Relaxed structures: Pbam Y4C5(100) on R-3m Cs2O(0001)

2 cells of Y4C5(100) on 6 of Cs2O(0001), with [001] along [10-10]; the film is strained by +4.4% and −1.7% in the plane and −0.6% along its normal. The learned potential PET-MAD placed the film on the substrate, for up to three pairs of terminations. DFT then relaxed up to 6 Å on each side of the interface, with the rest of the substrate held and the rest of the film rigid, and the same atoms of each slab alone.

The interface (40 C, 36 Cs, 18 O and 32 Y atoms), relaxed in r2SCAN+rVV10:
126
Lattice="0 7.1961 0 -12.464 0 0 0 0 44.8" pbc="T T F"
Cs -12.459 0.002 6.559
Cs -8.304 0.002 6.559
Cs -4.149 0.002 6.559
Cs -10.381 3.6 6.559
Cs -6.226 3.6 6.559
Cs -2.072 3.6 6.559
O -8.311 2.414 8.11
O -4.156 2.414 8.11
O -0.001 2.414 8.11
O -10.388 6.012 8.11
O -6.233 6.012 8.11
O -2.079 6.012 8.11
Cs -10.379 1.201 9.576
Cs -6.225 1.201 9.576
Cs -2.07 1.201 9.576
Cs -12.457 4.799 9.576
Cs -8.302 4.799 9.576
Cs -4.147 4.799 9.576
Cs -8.309 2.399 12.891
Cs -4.155 2.399 12.891
Cs 0 2.399 12.891
Cs -10.387 5.997 12.891
Cs -6.232 5.997 12.891
Cs -2.077 5.997 12.891
O -10.387 1.199 14.408
O -6.232 1.199 14.408
O -2.077 1.199 14.408
O -8.309 4.797 14.408
O -4.155 4.797 14.408
O 0 4.797 14.408
Cs -8.309 0 15.925
Cs -4.155 0 15.925
Cs 0 0 15.925
Cs -10.387 3.598 15.925
Cs -6.232 3.598 15.925
Cs -2.077 3.598 15.925
Cs -6.106 1.158 19.082
Cs -8.487 4.811 19.141
Cs -10.553 1.315 19.293
Cs -4.026 4.804 19.293
Cs -2.047 1.178 19.415
Cs -0.096 4.738 19.396
O -8.353 0.067 20.372
O -6.271 3.591 20.385
O -4.116 0.02 20.805
O -12.429 7.111 20.852
O -2.123 3.562 20.955
O -10.464 3.702 20.958
Cs -8.162 2.349 21.966
Cs -6.317 5.964 22.015
Cs -4.25 2.383 22.34
Cs -10.445 6.058 22.256
Cs -0.09 2.383 22.553
Cs -2.073 5.986 22.562
Y -9.443 2.839 25.434
Y -9.431 6.436 25.454
C -11.812 6.431 25.931
C -11.804 2.835 25.961
Y -6.533 1.035 26.347
Y -6.535 4.63 26.35
C -0.452 2.835 26.589
C -0.455 6.432 26.567
C -8.85 1.044 26.901
C -8.854 4.628 26.901
Y -11.349 1.032 27.653
Y -11.349 4.635 27.655
C -5.967 2.832 27.823
C -4.639 2.83 27.779
C -5.965 6.431 27.821
C -4.637 6.428 27.778
Y -2.163 2.829 28.534
Y -2.162 6.427 28.532
Y -8.385 2.834 28.611
Y -8.382 6.433 28.613
C -12.123 2.829 29.378
C -12.121 6.428 29.377
Y -5.069 1.031 29.496
C -10.797 2.831 29.482
Y -5.069 4.63 29.496
C -10.795 6.43 29.482
C -2.668 1.029 30.209
C -2.668 4.628 30.209
C -6.917 2.826 30.788
C -6.916 6.425 30.785
Y -0.346 1.029 30.914
Y -0.346 4.628 30.914
C -5.641 2.831 31.126
C -5.641 6.429 31.126
Y -3.255 2.828 31.827
Y -3.255 6.426 31.827
Y -9.493 2.825 31.893
Y -9.493 6.423 31.893
C -11.875 2.827 32.592
C -11.875 6.425 32.592
Y -6.531 1.018 32.772
Y -6.531 4.616 32.772
C -0.719 2.826 32.855
C -0.719 6.424 32.855
C -8.921 1.021 33.511
C -8.921 4.619 33.511
C -4.672 2.821 34.118
C -4.672 6.419 34.118
Y -11.332 1.027 34.2
Y -11.332 4.625 34.2
C -5.978 2.824 34.368
C -5.978 6.422 34.368
Y -2.134 2.827 35.085
Y -2.134 6.425 35.085
Y -8.409 2.823 35.159
Y -8.409 6.421 35.159
C -12.267 2.83 35.846
C -12.267 6.428 35.846
C -10.939 2.825 35.946
C -10.939 6.423 35.946
Y -5.1 1.025 35.999
Y -5.1 4.623 35.999
C -2.649 1.027 36.767
C -2.649 4.625 36.767
C -6.655 2.827 37.048
C -6.655 6.425 37.048
Y -0.275 1.029 37.382
Y -0.275 4.627 37.382
C -5.546 2.825 37.672
C -5.546 6.423 37.672
Y -3.182 2.825 38.278
Y -3.182 6.423 38.278

The strained slab of Pbam Y4C5(100) alone (40 C and 32 Y atoms), relaxed in r2SCAN+rVV10:
72
Lattice="0 7.1961 0 -12.464 0 0 0 0 25.92" pbc="T T F"
Y -9.444 2.815 6.527
Y -9.444 6.413 6.527
C -11.778 2.814 7.094
C -11.778 6.412 7.094
Y -6.515 1.016 7.415
Y -6.515 4.614 7.415
C -0.413 2.815 7.737
C -0.413 6.413 7.737
C -8.822 1.016 7.967
C -8.822 4.614 7.967
Y -11.309 1.015 8.783
Y -11.309 4.614 8.783
C -5.926 2.816 8.891
C -4.597 2.815 8.876
C -5.926 6.414 8.891
C -4.598 6.413 8.876
Y -2.141 2.814 9.643
Y -2.141 6.412 9.643
Y -8.343 2.815 9.696
Y -8.343 6.413 9.696
C -12.061 2.813 10.515
C -12.061 6.412 10.515
Y -5.053 1.016 10.587
C -10.733 2.814 10.589
Y -5.053 4.614 10.587
C -10.733 6.412 10.589
C -2.643 1.015 11.312
C -2.643 4.613 11.312
C -6.887 2.812 11.872
C -6.887 6.41 11.872
Y -0.33 1.014 12.03
Y -0.33 4.612 12.03
C -5.616 2.816 12.227
C -5.616 6.414 12.227
Y -3.229 2.813 12.928
Y -3.229 6.411 12.928
Y -9.467 2.809 12.994
Y -9.467 6.408 12.994
C -11.849 2.812 13.693
C -11.849 6.41 13.693
Y -6.506 1.003 13.873
Y -6.506 4.601 13.873
C -0.693 2.811 13.956
C -0.693 6.409 13.956
C -8.896 1.006 14.612
C -8.896 4.604 14.612
C -4.646 2.806 15.219
C -4.646 6.404 15.219
Y -11.307 1.012 15.301
Y -11.307 4.61 15.301
C -5.952 2.809 15.469
C -5.952 6.407 15.469
Y -2.108 2.812 16.186
Y -2.108 6.41 16.186
Y -8.383 2.808 16.26
Y -8.383 6.406 16.26
C -12.242 2.815 16.947
C -12.242 6.413 16.947
C -10.914 2.81 17.047
C -10.914 6.408 17.047
Y -5.074 1.01 17.1
Y -5.074 4.608 17.1
C -2.623 1.012 17.868
C -2.623 4.61 17.868
C -6.63 2.812 18.149
C -6.63 6.41 18.149
Y -0.249 1.014 18.483
Y -0.249 4.612 18.483
C -5.521 2.809 18.773
C -5.521 6.407 18.773
Y -3.156 2.809 19.379
Y -3.156 6.407 19.379
